Relaxed structures: Fm-3m Ag(111) on R-3m Bi2Te2Se(0001)

9 cells of Ag(111) on 4 of Bi2Te2Se(0001), with [01-1] along [1-210]; the film is strained by −0.5% and −0.5% in the plane and +0.6% along its normal. The learned potential PET-MAD placed the film on the substrate, for up to three pairs of terminations. DFT then relaxed up to 6 Å on each side of the interface, with the rest of the substrate held and the rest of the film rigid, and the same atoms of each slab alone.

The interface (Ag45Bi24Se12Te24), relaxed in r2SCAN+rVV10:
105
Lattice="8.6126 0 0 -4.3063 7.4588 0 0 0 53.76" pbc="T T F"
Te 0.008 0.005 6.919
Te 4.315 0.005 6.919
Te -2.145 3.734 6.919
Te 2.162 3.734 6.919
Bi 2.159 1.248 8.674
Bi 6.466 1.248 8.674
Bi 0.006 4.977 8.674
Bi 4.313 4.977 8.674
Se 0.005 2.49 10.525
Se 4.311 2.49 10.525
Se -2.148 6.219 10.525
Se 2.158 6.219 10.525
Bi 0 0 12.362
Bi 4.306 0 12.362
Bi -2.153 3.729 12.362
Bi 2.153 3.729 12.362
Te 2.153 1.243 14.12
Te 6.46 1.243 14.12
Te 0 4.973 14.12
Te 4.306 4.973 14.12
Te 0 2.486 17.225
Te 4.306 2.486 17.225
Te -2.153 6.216 17.225
Te 2.153 6.216 17.225
Bi 0 0 18.984
Bi 4.306 0 18.984
Bi -2.153 3.729 18.984
Bi 2.153 3.729 18.984
Se 2.153 1.243 20.83
Se 6.46 1.243 20.83
Se 0 4.973 20.83
Se 4.306 4.973 20.83
Bi 0 2.486 22.677
Bi 4.306 2.486 22.677
Bi -2.153 6.216 22.677
Bi 2.153 6.216 22.677
Te 0 0 24.435
Te 4.306 0 24.435
Te -2.153 3.729 24.435
Te 2.153 3.729 24.435
Te 2.153 1.243 27.54
Te 6.46 1.243 27.54
Te 0 4.973 27.54
Te 4.306 4.973 27.54
Bi 0 2.486 29.299
Bi 4.306 2.486 29.299
Bi -2.153 6.216 29.299
Bi 2.153 6.216 29.299
Se -0.005 7.455 31.132
Se 8.606 0 31.173
Se -2.152 3.727 31.169
Se 2.145 3.731 31.173
Bi -0.007 4.985 32.948
Bi 2.161 1.23 32.955
Bi 6.438 1.229 32.96
Bi 4.303 4.972 33.039
Te -0.012 2.487 34.692
Te 4.288 2.485 34.835
Te -2.16 6.22 34.836
Te 2.135 6.212 34.834
Ag 2.785 2.416 37.446
Ag -1.51 4.889 37.447
Ag 1.358 4.892 37.443
Ag -0.079 7.387 37.448
Ag -0.076 2.414 37.482
Ag 5.677 2.414 37.453
Ag 4.232 4.897 37.456
Ag -2.958 7.394 37.451
Ag 2.802 7.393 37.454
Ag -0.071 0.746 39.8
Ag 5.671 0.75 39.796
Ag 2.798 0.753 39.792
Ag -1.511 3.241 39.8
Ag 1.371 3.242 39.798
Ag 4.235 3.239 39.809
Ag -2.944 5.723 39.806
Ag -0.069 5.723 39.793
Ag 2.803 5.721 39.809
Ag 1.399 1.56 42.142
Ag 4.269 1.56 42.142
Ag 7.14 1.56 42.142
Ag -0.037 4.046 42.142
Ag 2.834 4.046 42.142
Ag 5.705 4.046 42.142
Ag -1.472 6.533 42.142
Ag 1.399 6.533 42.142
Ag 4.269 6.533 42.142
Ag -0.033 2.388 44.504
Ag 2.838 2.388 44.504
Ag 5.709 2.388 44.504
Ag -1.468 4.874 44.504
Ag 1.403 4.874 44.504
Ag 4.274 4.874 44.504
Ag -2.904 7.36 44.504
Ag -0.033 7.36 44.504
Ag 2.838 7.36 44.504
Ag -0.035 0.732 46.877
Ag 2.836 0.732 46.877
Ag 5.707 0.732 46.877
Ag -1.471 3.218 46.877
Ag 1.4 3.218 46.877
Ag 4.271 3.218 46.877
Ag -2.906 5.704 46.877
Ag -0.035 5.704 46.877
Ag 2.836 5.704 46.877

The strained slab of Fm-3m Ag(111) alone (Ag45), relaxed in r2SCAN+rVV10:
45
Lattice="8.6126 0 0 -4.3063 7.4588 0 0 0 23.04" pbc="T T F"
Ag -0.075 2.399 6.785
Ag 2.796 2.401 6.786
Ag 5.666 2.4 6.787
Ag -1.509 4.887 6.785
Ag 1.36 4.886 6.792
Ag 4.232 4.885 6.787
Ag -2.946 7.372 6.787
Ag -0.074 7.373 6.788
Ag 2.797 7.372 6.785
Ag -0.073 0.746 9.16
Ag 2.797 0.747 9.163
Ag 5.668 0.746 9.163
Ag -1.508 3.232 9.16
Ag 1.363 3.233 9.162
Ag 4.234 3.232 9.162
Ag -2.943 5.718 9.162
Ag -0.074 5.719 9.164
Ag 2.8 5.72 9.162
Ag 1.361 1.575 11.521
Ag 4.232 1.575 11.521
Ag 7.103 1.575 11.521
Ag -0.074 4.062 11.521
Ag 2.796 4.062 11.521
Ag 5.667 4.062 11.521
Ag -1.51 6.548 11.521
Ag 1.361 6.548 11.521
Ag 4.232 6.548 11.521
Ag -0.07 2.403 13.883
Ag 2.801 2.403 13.883
Ag 5.671 2.403 13.883
Ag -1.506 4.889 13.883
Ag 1.365 4.889 13.883
Ag 4.236 4.889 13.883
Ag -2.941 7.376 13.883
Ag -0.07 7.376 13.883
Ag 2.801 7.376 13.883
Ag -0.073 0.747 16.255
Ag 2.798 0.747 16.255
Ag 5.669 0.747 16.255
Ag -1.508 3.233 16.255
Ag 1.363 3.233 16.255
Ag 4.234 3.233 16.255
Ag -2.943 5.72 16.255
Ag -0.073 5.72 16.255
Ag 2.798 5.72 16.255
